Relaxed structures: P-3m1 ZrS2(0001) on P-3m1 La2O2S(0001)

4 cells of ZrS2(0001) on 3 of La2O2S(0001), with [2-1-10] along [1-100]; the film is strained by −4.8% and −4.8% in the plane and +5.1% along its normal. The learned potential PET-MAD placed the film on the substrate, for up to three pairs of terminations. DFT then relaxed up to 6 Å on each side of the interface, with the rest of the substrate held and the rest of the film rigid, and the same atoms of each slab alone.

The interface (18 La, 18 O, 41 S and 16 Zr atoms), relaxed in r2SCAN+rVV10:
93
Lattice="0 7.0017 0 -6.0636 -3.5008 0 0 0 56" pbc="T T F"
O -2.026 -1.17 6.67
O -4.048 2.33 6.67
O -0.005 2.33 6.67
La -4.048 -2.337 7.238
La -2.027 1.164 7.238
La -0.006 4.665 7.238
S -4.047 0 9.205
S -0.005 0.001 9.205
S -2.026 3.501 9.205
La -2.028 -1.17 11.163
La -4.049 2.331 11.163
La -0.007 2.331 11.163
O -4.042 -2.334 11.795
O -2.021 1.167 11.795
O 0 4.668 11.795
O -2.021 -1.167 13.575
O -4.042 2.334 13.575
O 0 2.334 13.575
La -4.042 -2.334 14.209
La -2.021 1.167 14.209
La 0 4.668 14.209
S -4.042 0 16.151
S 0 0 16.151
S -2.021 3.501 16.151
La -2.021 -1.167 18.092
La -4.042 2.334 18.092
La 0 2.334 18.092
O -4.042 -2.334 18.726
O -2.021 1.167 18.726
O 0 4.668 18.726
O -2.021 -1.167 20.506
O -4.042 2.334 20.506
O 0 2.334 20.506
La -4.043 -2.334 21.144
La -2.022 1.167 21.144
La 0 4.668 21.144
S -4.036 0.002 23.077
S -2.028 3.504 23.077
S -0.001 6.993 23.077
La -4.044 2.331 25.035
La 0 2.332 25.017
La -2.021 5.831 25.034
O -4.05 -2.334 25.536
O -2.015 1.169 25.536
O 0 4.659 25.536
S -6.04 -1.115 28.299
S -3.011 0.635 28.311
S -6.04 2.39 28.307
S -3.006 4.135 28.309
Zr -4.015 -1.119 29.84
Zr -0.993 0.636 29.841
Zr -4.018 2.387 29.829
Zr -0.983 4.142 29.84
S -5.029 -2.86 31.355
S -1.997 -1.113 31.355
S -5.032 0.635 31.355
S -1.993 2.387 31.355
S -6.036 -1.107 34.286
S -3.004 0.644 34.286
S -6.036 2.394 34.286
S -3.004 4.145 34.286
Zr -4.016 -1.106 35.81
Zr -0.984 0.644 35.81
Zr -4.016 2.394 35.81
Zr -0.984 4.145 35.81
S -5.029 -2.857 37.334
S -1.997 -1.107 37.334
S -5.029 0.644 37.334
S -1.997 2.394 37.334
S -6.036 -1.107 40.444
S -3.004 0.644 40.444
S -6.036 2.394 40.444
S -3.004 4.145 40.444
Zr -4.016 -1.106 41.968
Zr -0.984 0.644 41.968
Zr -4.016 2.394 41.968
Zr -0.984 4.145 41.968
S -5.029 -2.857 43.492
S -1.997 -1.107 43.492
S -5.029 0.644 43.492
S -1.997 2.394 43.492
S -6.034 -1.098 46.376
S -3.002 0.653 46.376
S -6.034 2.403 46.376
S -3.002 4.154 46.376
Zr -4.014 -1.103 47.892
Zr -0.982 0.647 47.892
Zr -4.014 2.398 47.892
Zr -0.982 4.148 47.892
S -5.022 -2.847 49.418
S -1.991 -1.097 49.418
S -5.022 0.653 49.418
S -1.991 2.404 49.418

The strained slab of P-3m1 ZrS2(0001) alone (32 S and 16 Zr atoms), relaxed in r2SCAN+rVV10:
48
Lattice="0 7.0017 0 -6.0636 -3.5008 0 0 0 34.56" pbc="T T F"
S -6.037 -1.111 6.729
S -3.005 0.639 6.729
S -6.037 2.389 6.729
S -3.005 4.14 6.729
Zr -4.015 -1.113 8.25
Zr -0.983 0.638 8.25
Zr -4.015 2.388 8.25
Zr -0.983 4.138 8.25
S -5.026 -2.862 9.77
S -1.994 -1.111 9.77
S -5.026 0.639 9.77
S -1.994 2.389 9.77
S -6.035 -1.108 12.678
S -3.003 0.643 12.678
S -6.035 2.393 12.678
S -3.003 4.144 12.678
Zr -4.014 -1.108 14.202
Zr -0.983 0.643 14.202
Zr -4.014 2.393 14.202
Zr -0.983 4.144 14.202
S -5.027 -2.858 15.726
S -1.996 -1.108 15.726
S -5.027 0.643 15.726
S -1.996 2.393 15.726
S -6.035 -1.108 18.835
S -3.003 0.643 18.835
S -6.035 2.393 18.835
S -3.003 4.144 18.835
Zr -4.014 -1.108 20.359
Zr -0.983 0.643 20.359
Zr -4.014 2.393 20.359
Zr -0.983 4.144 20.359
S -5.027 -2.858 21.884
S -1.996 -1.108 21.884
S -5.027 0.643 21.884
S -1.996 2.393 21.884
S -6.033 -1.099 24.767
S -3.001 0.652 24.767
S -6.033 2.402 24.767
S -3.001 4.152 24.767
Zr -4.012 -1.104 26.284
Zr -0.981 0.646 26.284
Zr -4.012 2.397 26.284
Zr -0.981 4.147 26.284
S -5.021 -2.849 27.809
S -1.989 -1.098 27.809
S -5.021 0.652 27.809
S -1.989 2.403 27.809
